Relaxed structures from a DFT study of interstitial Cl in amorphous In-Ga-Zn oxide (In:Ga:Zn = 4:2:3)

They can include metastable forms and reference structures, such as a clean host or a free molecule. Learned potentials proposed many of the starting structures, and made any amorphous part.

A periodic cell (ClGa16In32O96Zn24, charge -1), relaxed in r2SCAN:
169
Lattice="12.9054 0 0 0 12.9054 0 0 0 12.9054" pbc="T T T"
Zn 9.16 3.644 0.003
O 11.103 8.968 0.006
O 11.149 4.046 0.108
Ga 11.418 5.87 0.075
O 11.764 11.961 0.111
O 9.404 1.634 0.176
O 0.229 6.582 0.311
O 8.152 10.138 0.441
O 2.453 4.308 0.625
O 7.401 6.932 0.618
In 0.277 8.669 0.636
In 9.011 8.168 0.697
In 6.127 10.63 0.745
O 4.943 6.136 0.783
In 11.248 0.947 0.877
O 6.615 1.157 0.861
Zn 6.278 3.051 1.045
O 0.523 1.277 1.08
O 2.29 8.969 1.235
Ga 3.061 0.092 1.327
O 3.449 1.905 1.319
O 10.24 6.558 1.268
In 10.785 10.612 1.376
O 4.55 11.925 1.428
Zn 1.55 2.892 1.508
Zn 8.216 0.446 1.622
O 7.981 3.969 1.58
Zn 3.724 5.149 1.874
O 12.68 10.081 2.097
O 9.845 12.351 2.072
In 6.562 6.024 2.278
Cl 5.253 8.706 2.261
O 5.34 4.029 2.523
O 9.651 9.186 2.539
O 6.968 11.61 2.55
O 12.199 5.381 2.901
O 11.486 1.675 2.992
Zn 4.298 2.307 3.037
O 2.713 6.304 3.042
Zn 2.805 8.403 2.953
O 2.41 12.813 3.05
Ga 8.538 3.226 3.122
Zn 0.829 6.377 3.091
Ga 5.312 12.221 3.119
In 0.559 0.819 3.323
In 10.271 6.232 3.322
O 8.59 1.391 3.416
O 1.169 2.961 3.416
O 8.205 6.478 3.515
In 8.217 10.255 3.496
O 5.518 0.982 3.812
In 12.022 3.561 3.842
O 0.573 8.134 3.949
Ga 0.051 10.142 3.884
In 10.296 0.125 4.021
O 9.939 4.095 3.953
O 12.267 12.042 4.025
O 4.258 11.24 4.235
O 5.57 6.018 4.394
O 6.866 9.102 4.497
O 7.319 3.418 4.579
Zn 7.112 1.403 4.74
O 3.925 3.274 4.659
Ga 5.563 4.175 4.776
Zn 3.656 6.47 4.82
O 3.412 8.414 4.811
Ga 2.75 12.257 4.866
O 11.628 9.548 5.018
O 9.079 11.475 4.996
In 7.294 7.218 5.232
O 1.412 10.804 5.192
O 1.343 0.783 5.334
O 10.974 6.573 5.292
In 5.074 9.654 5.3
In 2.024 3.495 5.452
Ga 12.297 7.859 5.499
O 12.869 3.747 5.739
Zn 8.936 4.082 5.701
O 10.95 0.649 5.933
O 2.646 5.46 6.104
In 12.719 12.319 6.173
In 10.116 10.048 6.348
O 8.266 5.688 6.426
O 8.686 8.484 6.444
O 3.582 12.801 6.423
In 2.228 9.277 6.467
O 6.364 10.971 6.548
O 7.997 1.157 6.609
O 5.813 4.023 6.647
Zn 7.897 12.088 6.579
O 0.855 7.727 6.709
O 10.076 3.193 6.947
O 6.159 7.587 7.047
O 4.044 9.857 7.125
Ga 9.874 1.401 7.184
In 9.824 6.832 7.202
Zn 2.32 1.057 7.295
O 11.222 8.302 7.292
Zn 4.717 11.669 7.427
Ga 1.798 6.299 7.501
O 11.564 11.095 7.511
Zn 6.976 2.576 7.553
O 2.532 3.016 7.574
In 11.961 3.887 7.566
In 7.175 9.38 7.706
Zn 4.329 3.623 7.888
In 6.67 5.679 7.903
O 8.782 10.889 7.875
O 0.743 12.89 7.926
O 0.63 5.186 8.41
O 1.427 9.935 8.444
O 10.876 5.505 8.559
In 12.366 9.356 8.56
O 7.798 3.922 8.748
O 2.892 7.139 8.716
O 10.361 0.72 8.829
O 5.474 2.182 8.778
O 12.653 2.613 9.059
O 8.212 6.746 9.112
Zn 10.21 11.563 9.051
Zn 12.358 0.716 9.237
O 2.884 0.765 9.239
O 5.21 4.886 9.176
O 5.335 12.038 9.192
In 1.962 11.805 9.367
Ga 4.656 0.756 9.621
In 1.628 3.275 9.589
Ga 12.32 5.999 9.759
O 6.83 9.5 9.809
O 0.055 7.703 9.859
In 9.274 5.01 9.961
Zn 4.041 6.152 10.034
In 2.054 8.556 10.086
O 11.164 10.001 10.123
In 6.497 3.405 10.374
Ga 7.336 7.769 10.424
O 3.177 10.424 10.439
O 10.211 3.222 10.499
Zn 5.179 10.587 10.499
O 0.372 12.439 10.6
O 2.965 4.455 10.694
O 7.469 1.563 10.828
O 9.498 12.059 10.824
In 9.543 1.231 10.895
O 0.131 4.658 10.956
O 5.806 6.971 11.003
Zn 10.788 8.32 11.065
O 10.881 6.325 11.155
O 8.788 8.456 11.343
In 8.237 10.567 11.279
O 4.713 1.175 11.427
Ga 11.817 3.299 11.401
O 1.726 2.165 11.492
O 2.961 7.223 11.513
Zn 12.254 10.944 11.474
O 7.993 4.603 11.578
O 11.922 1.498 11.719
O 0.921 9.642 11.76
O 6.486 11.727 11.819
Ga 6.391 0.658 12.021
Ga 0.804 0.66 12.103
In 1.741 5.617 12.085
In 3.586 2.878 12.183
O 5.523 3.724 12.25
O 4.802 9.619 12.34
Zn 6.464 5.636 12.35
Zn 4.622 7.702 12.611
In 2.786 10.342 12.602
O 2.176 12.345 12.787

A periodic cell (ClGa16In32O96Zn24, charge -1), relaxed in HSE06:
169
Lattice="12.9054 0 0 0 12.9054 0 0 0 12.9054" pbc="T T T"
Zn 9.161 3.637 0.003
O 11.097 8.986 0.009
O 11.135 4.085 0.106
Ga 11.408 5.904 0.071
O 11.748 11.955 0.114
O 9.442 1.627 0.16
O 0.225 6.6 0.291
O 8.094 10.119 0.419
O 2.453 4.311 0.613
In 0.272 8.679 0.628
O 7.449 6.894 0.651
In 9.004 8.186 0.704
In 6.1 10.649 0.742
O 6.639 1.167 0.846
O 4.969 6.163 0.802
In 11.273 0.936 0.873
Zn 6.285 3.061 1.036
O 0.539 1.275 1.081
O 2.277 8.993 1.222
Ga 3.057 0.1 1.333
O 3.454 1.912 1.322
O 10.277 6.612 1.295
In 10.792 10.617 1.389
O 4.557 11.954 1.437
Zn 1.574 2.888 1.532
Zn 8.24 0.466 1.614
O 7.997 3.947 1.586
Zn 3.734 5.16 1.855
O 12.665 10.058 2.106
O 9.862 12.362 2.071
In 6.571 6.025 2.297
Cl 5.272 8.718 2.253
O 5.35 4.037 2.517
O 9.612 9.233 2.518
O 6.957 11.602 2.555
O 12.209 5.365 2.928
Zn 2.862 8.394 2.908
O 11.507 1.668 2.994
Zn 4.316 2.316 3.048
O 2.713 6.313 3.028
Ga 8.544 3.225 3.133
Zn 0.824 6.395 3.118
Ga 5.312 12.231 3.124
O 2.406 12.817 3.052
In 0.562 0.811 3.333
In 10.275 6.204 3.327
O 8.605 1.393 3.421
O 1.178 2.947 3.437
O 8.211 6.457 3.539
In 8.187 10.256 3.509
O 5.525 0.984 3.822
In 12.038 3.548 3.85
Ga 0.037 10.128 3.89
In 10.302 0.115 4.016
O 9.953 4.081 3.956
O 0.543 8.132 3.97
O 12.264 12.037 4.027
O 4.26 11.245 4.232
O 5.578 6.015 4.403
O 6.856 9.083 4.508
O 7.325 3.419 4.584
Zn 7.126 1.409 4.739
O 3.926 3.303 4.662
Ga 5.572 4.18 4.793
Zn 3.652 6.475 4.809
O 3.416 8.419 4.79
Ga 2.737 12.245 4.865
O 11.604 9.543 5.013
O 9.072 11.466 4.989
In 7.301 7.21 5.247
O 1.404 10.788 5.181
O 1.325 0.748 5.335
O 10.963 6.574 5.292
In 5.066 9.659 5.285
In 2.033 3.519 5.468
Ga 12.28 7.862 5.505
O 12.878 3.739 5.744
Zn 8.953 4.088 5.704
O 10.935 0.628 5.929
O 2.629 5.477 6.101
In 12.706 12.314 6.171
In 10.109 10.044 6.344
O 8.277 5.685 6.442
In 2.221 9.275 6.443
O 3.574 12.79 6.413
O 8.691 8.478 6.453
O 7.999 1.146 6.62
O 6.363 10.95 6.55
Zn 7.897 12.072 6.581
O 5.824 4.015 6.658
O 0.856 7.734 6.7
O 10.092 3.18 6.945
O 6.188 7.567 7.067
O 4.03 9.845 7.094
Ga 9.878 1.393 7.184
In 9.829 6.832 7.199
Zn 2.312 1.04 7.299
O 11.224 8.295 7.292
Zn 4.709 11.654 7.419
Ga 1.786 6.311 7.503
O 11.559 11.08 7.491
Zn 6.972 2.558 7.575
O 2.539 3.011 7.58
In 11.963 3.891 7.561
In 7.176 9.371 7.7
Zn 4.343 3.611 7.901
In 6.685 5.665 7.914
O 8.783 10.871 7.864
O 0.729 12.871 7.923
O 0.618 5.195 8.405
O 1.417 9.927 8.436
In 12.362 9.358 8.55
O 10.868 5.5 8.56
O 2.881 7.134 8.722
O 10.365 0.715 8.831
O 5.473 2.175 8.798
O 7.799 3.912 8.759
O 12.671 2.619 9.027
Zn 10.198 11.554 9.047
O 8.214 6.726 9.13
O 2.891 0.711 9.221
Zn 12.369 0.729 9.235
O 5.225 4.887 9.184
O 5.329 12.031 9.186
In 1.939 11.787 9.363
Ga 4.65 0.742 9.624
In 1.612 3.306 9.586
Ga 12.308 6.006 9.759
O 0.055 7.704 9.836
O 6.833 9.494 9.797
In 9.272 4.993 9.958
Zn 4.037 6.147 10.03
In 2.042 8.548 10.078
O 11.178 10.013 10.11
In 6.498 3.405 10.382
Ga 7.342 7.771 10.418
O 3.154 10.409 10.428
O 10.214 3.212 10.506
Zn 5.163 10.584 10.493
O 0.381 12.452 10.607
O 2.949 4.463 10.691
O 7.473 1.572 10.837
O 9.457 12.058 10.809
In 9.533 1.224 10.891
O 0.121 4.662 10.954
O 5.817 6.982 11.017
Zn 10.772 8.345 11.069
O 10.881 6.341 11.151
O 8.78 8.47 11.344
In 8.207 10.572 11.285
O 4.716 1.19 11.421
Ga 11.804 3.316 11.425
O 1.759 2.166 11.462
O 2.945 7.219 11.51
Zn 12.259 10.955 11.474
O 7.994 4.594 11.57
O 11.956 1.523 11.734
O 0.912 9.638 11.756
O 6.469 11.736 11.818
Ga 6.386 0.664 12.018
Ga 0.83 0.682 12.095
In 1.732 5.617 12.084
In 3.587 2.888 12.177
O 5.516 3.73 12.242
O 4.775 9.639 12.345
Zn 6.482 5.651 12.358
Zn 4.614 7.708 12.594
In 2.765 10.347 12.583
O 2.185 12.347 12.79

A periodic cell (Ga16In32O96Zn24), relaxed in r2SCAN:
168
Lattice="12.9054 0 0 0 12.9054 0 0 0 12.9054" pbc="T T T"
O 11.095 8.919 0.04
O 9.429 1.671 0.138
O 11.156 4.054 0.06
Ga 11.406 5.878 0.064
O 11.697 11.911 0.102
O 8.297 10.245 0.392
O 0.24 6.565 0.455
O 2.443 4.278 0.61
O 7.283 7.072 0.693
In 8.99 8.171 0.696
In 0.249 8.719 0.735
In 11.27 0.924 0.836
O 6.63 1.077 0.823
In 6.255 10.71 0.759
O 4.931 6.168 0.901
Zn 6.268 2.977 1.022
O 0.529 1.262 1.055
O 10.155 6.5 1.226
Ga 3.1 0.068 1.344
O 3.459 1.886 1.316
O 2.277 8.973 1.339
In 10.618 10.606 1.347
Zn 8.307 0.555 1.529
Zn 1.562 2.864 1.519
O 4.583 11.898 1.462
O 7.953 3.959 1.567
Zn 3.744 5.038 1.885
O 9.859 12.428 2.03
O 12.55 10.129 2.163
In 6.57 5.917 2.28
O 5.335 3.93 2.508
O 9.557 9.147 2.58
Zn 0.8 6.125 2.657
O 6.922 11.347 2.678
O 12.089 5.257 2.843
O 11.481 1.65 2.978
O 2.66 6.171 2.987
Zn 4.3 2.224 3.065
Ga 8.491 3.244 3.139
Zn 2.489 8.309 3.079
O 2.388 12.803 3.052
Ga 5.313 12.097 3.183
In 0.55 0.831 3.322
In 10.234 6.173 3.285
O 8.546 1.405 3.387
O 1.142 2.961 3.418
O 8.182 6.324 3.53
O 0.552 7.894 3.628
O 5.506 0.882 3.828
In 8.104 9.974 3.772
In 11.969 3.502 3.884
Ga 12.864 10.329 3.919
In 10.229 0.137 4.002
O 9.895 4.064 4.008
O 6.417 8.759 3.991
O 12.214 12.099 4.105
O 4.182 11.12 4.222
O 5.482 5.941 4.367
O 7.272 3.39 4.602
Zn 7.088 1.369 4.732
O 3.891 3.211 4.678
Ga 5.511 4.121 4.803
Zn 3.549 6.364 4.76
Ga 2.737 12.223 4.85
O 3.27 8.314 4.853
O 9.08 11.445 4.967
In 7.173 7.152 5.146
O 11.779 9.431 5.112
Ga 12.481 7.711 5.169
O 1.393 10.798 5.176
O 1.332 0.809 5.344
O 11.029 6.588 5.26
In 4.986 9.507 5.282
In 1.977 3.43 5.472
Zn 8.867 4.066 5.733
O 12.818 3.676 5.777
O 10.888 0.688 5.914
O 8.587 8.643 5.923
O 2.541 5.432 6.099
In 12.687 12.45 6.235
In 10.155 10.061 6.307
O 6.401 10.847 6.346
O 8.251 5.731 6.408
O 3.608 12.804 6.364
In 2.167 9.299 6.521
Zn 7.88 12.069 6.545
O 7.958 1.136 6.614
O 5.791 4.043 6.665
O 0.705 7.75 6.697
O 10.007 3.201 6.992
In 9.847 6.848 7.047
O 6.18 7.628 6.996
O 4.013 9.863 7.108
Ga 9.832 1.402 7.199
Zn 2.372 1.023 7.323
Zn 4.782 11.654 7.305
Ga 1.736 6.314 7.49
O 11.593 11.103 7.474
Zn 6.965 2.583 7.56
O 2.525 2.992 7.61
In 11.904 3.874 7.597
In 7.258 9.358 7.632
O 10.639 8.515 7.742
O 8.771 10.883 7.834
Zn 4.31 3.64 7.913
In 6.653 5.698 7.901
O 0.756 0.019 7.979
O 0.596 5.186 8.409
O 10.854 5.545 8.52
In 12.326 9.309 8.505
O 1.407 9.922 8.496
O 7.777 3.948 8.748
O 2.836 7.16 8.699
O 10.391 0.719 8.816
O 5.474 2.216 8.784
Zn 10.238 11.541 9.029
O 5.466 12.056 9.049
O 12.615 2.654 9.135
O 8.134 6.77 9.093
O 2.968 0.645 9.209
O 5.19 4.923 9.177
Zn 12.384 0.737 9.313
In 1.987 11.762 9.411
Ga 4.73 0.73 9.572
In 1.602 3.355 9.581
Ga 12.287 6.021 9.753
O 0.054 7.712 9.825
O 6.82 9.5 9.752
In 9.254 5.061 9.931
Zn 4.01 6.171 10.034
In 2.033 8.552 10.137
O 11.228 10.047 10.145
In 6.492 3.439 10.385
Ga 7.292 7.779 10.413
Zn 5.22 10.63 10.374
O 10.182 3.26 10.479
O 3.278 10.376 10.509
O 0.423 12.426 10.637
O 2.961 4.48 10.703
O 7.471 1.587 10.815
O 9.448 12.086 10.752
In 9.546 1.25 10.855
O 0.127 4.704 10.97
O 5.771 6.99 11.038
O 10.886 6.364 11.149
Zn 10.771 8.369 11.05
In 8.251 10.558 11.208
Ga 11.813 3.301 11.347
O 8.754 8.448 11.342
O 4.735 1.162 11.386
O 1.76 2.152 11.435
O 2.959 7.221 11.543
Zn 12.311 10.931 11.505
O 7.987 4.669 11.585
O 11.937 1.494 11.676
O 6.446 11.679 11.749
O 0.974 9.621 11.831
Ga 6.404 0.627 11.967
Ga 0.861 0.665 12.101
In 1.731 5.623 12.109
In 3.593 2.864 12.156
O 5.518 3.746 12.264
Zn 6.475 5.685 12.38
Zn 4.623 7.666 12.666
O 4.846 9.549 12.684
In 2.852 10.311 12.693
O 2.214 12.321 12.805
Zn 9.175 3.681 12.888
